V2PdN (P63/mmc)

This crystal was built from Ti2PdN (P63/mmc; itself a constructed crystal) by replacing Ti by V.

Method
r2SCAN: meta-GGA DFT (our DFT code), gave the structure
PBEsol: plane-wave DFT (our DFT code), relaxed for itself

Computing times, on virtual CPUs of a shared AMD EPYC server
Method | k-points | One run
r2SCAN (our DFT code) | 15×15×3 | 34 s on 1 CPU
PBEsol (our DFT code) | 15×15×3 | 24 s on 1 CPU
MS2 (VASP) | 15×15×3 | not given
mBEEF (VASP) | 15×15×3 | not given
HISS (our DFT code) | 12×12×3 | 53 s on 6 CPUs
HSE06 (our DFT code) | 12×12×3 | 60 s on 6 CPUs
One run is the wall time to compute the 8-atom cell from scratch, at fixed geometry with those k-points, plus any analysis of its bands, orbitals and charges, which differs between methods.

The resistivity is only the part that phonons cause in a perfect, ordered crystal, by the Boltzmann equation with harmonic phonons and no thermal expansion. In tests, half of 74 compounds measured 1.1 to 2 times r2SCAN's value, or 1.2 to 2.1 times PBEsol's, in part from their defects. A quarter measured more, carbides often several times as much, and a few about a third less than was computed. The mean over directions is the inverse of the mean conductivity, and is near a polycrystal's value.

Structure
The crystal is hexagonal (P63/mmc). Its primitive cell in POSCAR format:
V2PdN
1.0
2.8804 0 0
-1.4402 2.4945 0
0 0 12.8345
N V Pd
2 4 2
Direct
0 0 0
0 0 0.5
0.3333 0.6667 0.5829
0.6667 0.3333 0.4171
0.6667 0.3333 0.0829
0.3333 0.6667 0.9171
0.3333 0.6667 0.25
0.6667 0.3333 0.75

Properties
Property | Method and value
Formation energy (eV/atom) | r2SCAN gives −0.809, PBEsol gives −0.855
Volume per atom (Å³) | r2SCAN gives 11.53, PBEsol gives 11.32
Resistivity from phonons at 300 K (mean over directions), in μΩ cm | r2SCAN gives 21.3, PBEsol gives 17.2
Bulk modulus (GPa) | PBEsol gives 239

It has no band gap in r2SCAN, and the states at the Fermi level are mainly V d. It has none in HISS or HSE06 either.

Stability
At 0 K, r2SCAN finds no imaginary vibration in a supercell of 400 atoms.